Relaxed crystal structures

Ca2Au6Si (Fm-3m), relaxed in r2SCAN:
{"group": "Fm-3m", "cell": {"a": 9.017}, "sites": [["Ca", "8c", 0.25, 0.25, 0.25], ["Au", "24e", 0.2716, 0, 0], ["Si", "4a", 0, 0, 0]]}

Na2Sr6Ir (Fm-3m), relaxed in r2SCAN:
{"group": "Fm-3m", "cell": {"a": 11.945}, "sites": [["Na", "8c", 0.25, 0.25, 0.25], ["Sr", "24e", 0.2427, 0, 0], ["Ir", "4a", 0, 0, 0]]}

NaSr3 (Pm-3m), relaxed in r2SCAN:
{"group": "Pm-3m", "cell": {"a": 5.941}, "sites": [["Na", "1a", 0, 0, 0], ["Sr", "3c", 0, 0.5, 0.5]]}

Na2Pd6B (Fm-3m), relaxed in r2SCAN:
{"group": "Fm-3m", "cell": {"a": 8.154}, "sites": [["Na", "8c", 0.25, 0.25, 0.25], ["Pd", "24e", 0.2559, 0, 0], ["B", "4a", 0, 0, 0]]}

Tb2Rh6Si (Fm-3m), relaxed in r2SCAN:
{"group": "Fm-3m", "cell": {"a": 8.39}, "sites": [["Tb", "8c", 0.25, 0.25, 0.25], ["Rh", "24e", 0.2705, 0, 0], ["Si", "4a", 0, 0, 0]]}

Rh6In2Si (Fm-3m), relaxed in r2SCAN:
{"group": "Fm-3m", "cell": {"a": 8.252}, "sites": [["In", "8c", 0.25, 0.25, 0.25], ["Rh", "24e", 0.2693, 0, 0], ["Si", "4a", 0, 0, 0]]}

Ir6Al2B (Fm-3m), relaxed in r2SCAN:
{"group": "Fm-3m", "cell": {"a": 7.869}, "sites": [["Al", "8c", 0.25, 0.25, 0.25], ["Ir", "24e", 0.2585, 0, 0], ["B", "4a", 0, 0, 0]]}

Sc2Ir6B (Fm-3m), relaxed in PBEsol:
{"group": "Fm-3m", "cell": {"a": 7.971}, "sites": [["Sc", "8c", 0.25, 0.25, 0.25], ["Ir", "24e", 0.2593, 0, 0], ["B", "4a", 0, 0, 0]]}
